Relaxed structures from a DFT study of these cases:
- W on Al's site in NiAl (Pm-3m)
- W on Ni's site in NiAl (Pm-3m)

They can include metastable forms and reference structures, such as a clean host or a free molecule. Learned potentials proposed many of the starting structures, and made any amorphous part.

A periodic cell (Al108Ni107W), relaxed in r2SCAN:
216
Lattice="8.5921 8.5921 8.5921 -8.5921 8.5921 -8.5921 -8.5921 -8.5921 8.5921" pbc="T T T"
Al -7.117 7.117 -7.117
Ni -8.592 5.698 -5.698
Ni -5.72 5.72 -5.72
Ni -5.698 8.592 -5.698
Al -10.029 4.287 -4.287
Al -7.155 4.287 -4.287
Al -4.296 4.296 -4.296
Al -7.155 7.155 -4.288
Al -4.287 7.155 -4.287
Al -4.287 10.029 -4.287
Ni -11.455 2.861 -2.861
Ni -8.592 2.859 -2.859
Ni -5.729 2.861 -2.861
Ni -2.872 2.872 -2.872
Ni -8.592 5.722 -2.861
Ni -5.731 5.731 -2.863
Ni -2.861 5.729 -2.861
Ni -5.722 8.592 -2.861
Ni -2.859 8.592 -2.859
Ni -2.861 11.455 -2.861
Al -1.475 1.475 -1.475
Al -12.88 1.437 -1.437
Al -10.026 1.428 -1.428
Al -7.158 1.428 -1.428
Al -4.304 1.437 -1.437
Al -10.023 4.296 -1.431
Al -7.162 4.296 -1.431
Al -4.306 4.306 -1.437
Al -1.437 4.304 -1.437
Al -7.164 7.164 -1.434
Al -4.296 7.162 -1.431
Al -1.428 7.158 -1.428
Al -4.296 10.023 -1.431
Al -1.428 10.026 -1.428
Al -1.437 12.88 -1.437
Ni -14.293 0 0
Ni -11.493 0 0
Ni -8.592 0 0
Ni -5.691 0 0
Ni -2.892 0 0
W 0 0 0
Ni -11.453 2.87 0
Ni -8.592 2.861 0
Ni -5.731 2.87 0
Ni -2.895 2.895 0
Ni 0 2.892 0
Ni -8.592 5.731 0
Ni -5.733 5.733 0
Ni -2.87 5.731 0
Ni 0 5.691 0
Ni -5.731 8.592 0
Ni -2.861 8.592 0
Ni 0 8.592 0
Ni -2.87 11.453 0
Ni 0 11.493 0
Ni 0 14.293 0
Al -12.88 -1.437 1.437
Al -10.026 -1.428 1.428
Al -7.158 -1.428 1.428
Al -4.304 -1.437 1.437
Al -12.88 1.437 1.437
Al -10.026 1.428 1.428
Al -7.158 1.428 1.428
Al -4.304 1.437 1.437
Al -10.023 4.296 1.431
Al -7.162 4.296 1.431
Al -4.306 4.306 1.437
Al -1.437 4.304 1.437
Al 1.437 4.304 1.437
Al -7.164 7.164 1.434
Al -4.296 7.162 1.431
Al -1.428 7.158 1.428
Al 1.428 7.158 1.428
Al -4.296 10.023 1.431
Al -1.428 10.026 1.428
Al 1.428 10.026 1.428
Al -1.437 12.88 1.437
Al 1.437 12.88 1.437
Al -1.475 -1.475 1.475
Al -1.475 1.475 1.475
Al 1.475 1.475 1.475
Ni -11.455 -2.861 2.861
Ni -8.592 -2.859 2.859
Ni -5.729 -2.861 2.861
Ni -2.872 -2.872 2.872
Ni -11.453 0 2.87
Ni -8.592 0 2.861
Ni -5.731 0 2.87
Ni -2.895 0 2.895
Ni 0 0 2.892
Ni -11.455 2.861 2.861
Ni -8.592 2.859 2.859
Ni -5.729 2.861 2.861
Ni -2.872 2.872 2.872
Ni 0 2.895 2.895
Ni 2.872 2.872 2.872
Ni -8.592 5.722 2.861
Ni -5.731 5.731 2.863
Ni -2.861 5.729 2.861
Ni 0 5.731 2.87
Ni 2.861 5.729 2.861
Ni -5.722 8.592 2.861
Ni -2.859 8.592 2.859
Ni 0 8.592 2.861
Ni 2.859 8.592 2.859
Ni -2.861 11.455 2.861
Ni 0 11.453 2.87
Ni 2.861 11.455 2.861
Al -10.029 -4.287 4.287
Al -7.155 -4.287 4.287
Al -4.296 -4.296 4.296
Al -10.023 -1.431 4.296
Al -7.162 -1.431 4.296
Al -4.306 -1.437 4.306
Al -1.437 -1.437 4.304
Al -10.023 1.431 4.296
Al -7.162 1.431 4.296
Al -4.306 1.437 4.306
Al -1.437 1.437 4.304
Al 1.437 1.437 4.304
Al -10.029 4.287 4.287
Al -7.155 4.287 4.287
Al -4.296 4.296 4.296
Al -1.437 4.306 4.306
Al 1.437 4.306 4.306
Al 4.296 4.296 4.296
Al -7.155 7.155 4.288
Al -4.287 7.155 4.287
Al -1.431 7.162 4.296
Al 1.431 7.162 4.296
Al 4.287 7.155 4.287
Al -4.287 10.029 4.287
Al -1.431 10.023 4.296
Al 1.431 10.023 4.296
Al 4.287 10.029 4.287
Ni -8.592 -5.698 5.698
Ni -5.72 -5.72 5.72
Ni -8.592 -2.861 5.722
Ni -5.731 -2.863 5.731
Ni -2.861 -2.861 5.729
Ni -8.592 0 5.731
Ni -5.733 0 5.733
Ni -2.87 0 5.731
Ni 0 0 5.691
Ni -8.592 2.861 5.722
Ni -5.731 2.863 5.731
Ni -2.861 2.861 5.729
Ni 0 2.87 5.731
Ni 2.861 2.861 5.729
Ni -8.592 5.698 5.698
Ni -5.72 5.72 5.72
Ni -2.863 5.731 5.731
Ni 0 5.733 5.733
Ni 2.863 5.731 5.731
Ni 5.72 5.72 5.72
Ni -5.698 8.592 5.698
Ni -2.861 8.592 5.722
Ni 0 8.592 5.731
Ni 2.861 8.592 5.722
Ni 5.698 8.592 5.698
Al -7.117 -7.117 7.117
Al -7.117 7.117 7.117
Al 7.117 7.117 7.117
Al -7.155 -4.288 7.155
Al -4.287 -4.287 7.155
Al -7.164 -1.434 7.164
Al -4.296 -1.431 7.162
Al -1.428 -1.428 7.158
Al -7.164 1.434 7.164
Al -4.296 1.431 7.162
Al -1.428 1.428 7.158
Al 1.428 1.428 7.158
Al -7.155 4.288 7.155
Al -4.287 4.287 7.155
Al -1.431 4.296 7.162
Al 1.431 4.296 7.162
Al 4.287 4.287 7.155
Al -4.288 7.155 7.155
Al -1.434 7.164 7.164
Al 1.434 7.164 7.164
Al 4.288 7.155 7.155
Ni -5.698 -5.698 8.592
Ni -5.722 -2.861 8.592
Ni -2.859 -2.859 8.592
Ni -5.731 0 8.592
Ni -2.861 0 8.592
Ni 0 0 8.592
Ni -5.722 2.861 8.592
Ni -2.859 2.859 8.592
Ni 0 2.861 8.592
Ni 2.859 2.859 8.592
Ni -5.698 5.698 8.592
Ni -2.861 5.722 8.592
Ni 0 5.731 8.592
Ni 2.861 5.722 8.592
Ni 5.698 5.698 8.592
Al -4.287 -4.287 10.029
Al -4.296 -1.431 10.023
Al -1.428 -1.428 10.026
Al -4.296 1.431 10.023
Al -1.428 1.428 10.026
Al 1.428 1.428 10.026
Al -4.287 4.287 10.029
Al -1.431 4.296 10.023
Al 1.431 4.296 10.023
Al 4.287 4.287 10.029
Ni -2.861 -2.861 11.455
Ni -2.87 0 11.453
Ni 0 0 11.493
Ni -2.861 2.861 11.455
Ni 0 2.87 11.453
Ni 2.861 2.861 11.455
Al -1.437 -1.437 12.88
Al -1.437 1.437 12.88
Al 1.437 1.437 12.88
Ni 0 0 14.293

A periodic cell (Al107Ni108W), relaxed in r2SCAN:
216
Lattice="8.5921 8.5921 8.5921 -8.5921 8.5921 -8.5921 -8.5921 -8.5921 8.5921" pbc="T T T"
Ni -5.728 8.592 -5.728
Al -7.16 7.154 -4.29
Al -4.292 7.156 -4.292
Al -4.29 10.024 -4.29
Ni -8.593 2.865 -2.864
Ni -5.727 2.865 -2.864
Ni -8.593 5.725 -2.861
Ni -5.727 5.725 -2.861
Ni -2.864 5.728 -2.864
Ni -5.724 8.588 -2.853
Ni -2.861 8.591 -2.861
Ni -2.861 11.457 -2.861
Al -10.021 1.432 -1.431
Al -4.3 1.432 -1.431
Al -10.022 4.296 -1.432
Al -7.16 4.296 -1.432
Al -4.298 4.296 -1.432
Al -1.436 4.3 -1.436
Al -7.16 7.161 -1.428
Al -4.296 7.16 -1.43
Al -1.432 7.162 -1.432
Al -4.297 10.024 -1.428
Al -1.432 10.024 -1.432
Al -1.432 12.887 -1.432
Ni -14.32 0 0
Ni -8.586 -0.001 -0.001
Ni -5.735 -0.001 -0.001
Ni 0 0 0
Ni -11.446 2.868 -0.004
Ni -8.586 2.865 -0.001
Ni -5.735 2.865 -0.001
Ni -2.875 2.868 -0.004
Ni 0 2.864 0
Ni -8.593 5.728 -0.001
Ni -5.727 5.728 -0.001
Ni -2.867 5.731 -0.001
Ni -0.004 5.739 -0.004
Ni -5.727 8.591 0.006
Ni -2.864 8.591 -0.001
Ni -0.001 8.599 -0.001
Ni -0.001 11.45 -0.001
Ni -2.864 11.457 -0.001
Ni -0.004 14.31 -0.004
Al -10.021 -1.431 1.432
Al -4.3 -1.431 1.432
Al -12.864 1.432 1.432
Al -10.021 1.432 1.432
Al -7.16 1.432 1.432
Al -4.299 1.432 1.432
Al -1.457 1.432 1.432
W 1.432 1.432 1.432
Al -10.021 4.295 1.432
Al -7.16 4.3 1.432
Al -4.3 4.295 1.432
Al -1.438 4.302 1.432
Al 1.432 4.321 1.432
Al -7.16 7.156 1.432
Al -4.296 7.16 1.432
Al -1.431 7.164 1.432
Al 1.432 7.163 1.432
Al -4.292 10.024 1.432
Al -1.436 10.024 1.432
Al 1.432 10.024 1.432
Al -1.431 12.885 1.432
Al 1.432 12.885 1.432
Al 1.432 15.728 1.432
Ni -8.593 -2.864 2.865
Ni -5.727 -2.864 2.865
Ni -11.446 -0.004 2.868
Ni -8.586 -0.001 2.865
Ni -5.735 -0.001 2.865
Ni -2.875 -0.004 2.868
Ni 0 0 2.864
Ni -11.446 2.868 2.868
Ni -8.586 2.865 2.865
Ni -5.735 2.865 2.865
Ni -2.875 2.868 2.868
Ni 0 2.864 2.864
Ni 2.864 2.864 2.864
Ni -8.593 5.728 2.865
Ni -5.727 5.728 2.865
Ni -2.867 5.731 2.865
Ni -0.004 5.739 2.868
Ni 2.868 5.739 2.868
Ni -5.727 8.591 2.858
Ni -2.864 8.591 2.865
Ni -0.001 8.599 2.865
Ni 2.865 8.599 2.865
Ni -0.001 11.45 2.865
Ni 2.865 11.45 2.865
Ni -2.864 11.457 2.865
Ni -0.004 14.31 2.868
Ni 2.868 14.31 2.868
Al -10.022 -1.432 4.296
Al -7.16 -1.432 4.296
Al -4.298 -1.432 4.296
Al -1.436 -1.436 4.3
Al -10.021 1.432 4.295
Al -7.16 1.432 4.3
Al -4.3 1.432 4.295
Al -1.438 1.432 4.302
Al 1.432 1.432 4.321
Al -10.022 4.296 4.296
Al -7.16 4.296 4.296
Al -4.298 4.296 4.296
Al -1.436 4.3 4.3
Al 1.432 4.302 4.302
Al 4.3 4.3 4.3
Al -7.16 7.161 4.293
Al -4.296 7.16 4.294
Al -1.432 7.162 4.296
Al 1.432 7.164 4.295
Al 4.296 7.162 4.296
Al -4.297 10.024 4.293
Al -1.432 10.024 4.296
Al 1.432 10.024 4.3
Al 4.296 10.024 4.296
Al -1.432 12.887 4.296
Al 1.432 12.885 4.295
Al 4.296 12.887 4.296
Ni -8.593 -2.861 5.725
Ni -5.727 -2.861 5.725
Ni -2.864 -2.864 5.728
Ni -8.593 -0.001 5.728
Ni -5.727 -0.001 5.728
Ni -2.867 -0.001 5.731
Ni -0.004 -0.004 5.739
Ni -8.593 2.865 5.728
Ni -5.727 2.865 5.728
Ni -2.867 2.865 5.731
Ni -0.004 2.868 5.739
Ni 2.868 2.868 5.739
Ni -8.593 5.725 5.725
Ni -5.727 5.725 5.725
Ni -2.864 5.728 5.728
Ni -0.001 5.731 5.731
Ni 2.865 5.731 5.731
Ni 5.728 5.728 5.728
Ni -5.724 8.588 5.718
Ni -2.861 8.591 5.725
Ni -0.001 8.591 5.728
Ni 2.865 8.591 5.728
Ni 5.725 8.591 5.725
Ni -2.861 11.457 5.725
Ni 5.725 11.457 5.725
Al -7.16 -4.29 7.154
Al -4.292 -4.292 7.156
Al -7.16 -1.428 7.161
Al -4.296 -1.43 7.16
Al -1.432 -1.432 7.162
Al -7.16 1.432 7.156
Al -4.296 1.432 7.16
Al -1.431 1.432 7.164
Al 1.432 1.432 7.163
Al -7.16 4.293 7.161
Al -4.296 4.294 7.16
Al -1.432 4.296 7.162
Al 1.432 4.295 7.164
Al 4.296 4.296 7.162
Al -7.16 7.154 7.154
Al -4.292 7.156 7.156
Al -1.43 7.16 7.16
Al 1.432 7.16 7.16
Al 4.294 7.16 7.16
Al 7.156 7.156 7.156
Al -4.29 10.024 7.154
Al 1.432 10.024 7.156
Al 7.154 10.024 7.154
Ni -5.728 -5.728 8.592
Ni -5.724 -2.853 8.588
Ni -2.861 -2.861 8.591
Ni -5.727 0.006 8.591
Ni -2.864 -0.001 8.591
Ni -0.001 -0.001 8.599
Ni -5.727 2.858 8.591
Ni -2.864 2.865 8.591
Ni -0.001 2.865 8.599
Ni 2.865 2.865 8.599
Ni -5.724 5.718 8.588
Ni -2.861 5.725 8.591
Ni -0.001 5.728 8.591
Ni 2.865 5.728 8.591
Ni 5.725 5.725 8.591
Ni -2.853 8.588 8.588
Ni 5.718 8.588 8.588
Al -4.29 -4.29 10.024
Al -4.297 -1.428 10.024
Al -1.432 -1.432 10.024
Al -4.292 1.432 10.024
Al -1.436 1.432 10.024
Al 1.432 1.432 10.024
Al -4.297 4.293 10.024
Al -1.432 4.296 10.024
Al 1.432 4.3 10.024
Al 4.296 4.296 10.024
Al -4.29 7.154 10.024
Al 1.432 7.156 10.024
Al 7.154 7.154 10.024
Ni -0.001 -0.001 11.45
Ni -0.001 2.865 11.45
Ni 2.865 2.865 11.45
Ni -2.861 -2.861 11.457
Ni -2.864 -0.001 11.457
Ni -2.864 2.865 11.457
Ni -2.861 5.725 11.457
Ni 5.725 5.725 11.457
Al -1.432 -1.432 12.887
Al -1.431 1.432 12.885
Al 1.432 1.432 12.885
Al -1.432 4.296 12.887
Al 1.432 4.295 12.885
Al 4.296 4.296 12.887
Ni -0.004 -0.004 14.31
Ni -0.004 2.868 14.31
Ni 2.868 2.868 14.31
Al 1.432 1.432 15.728
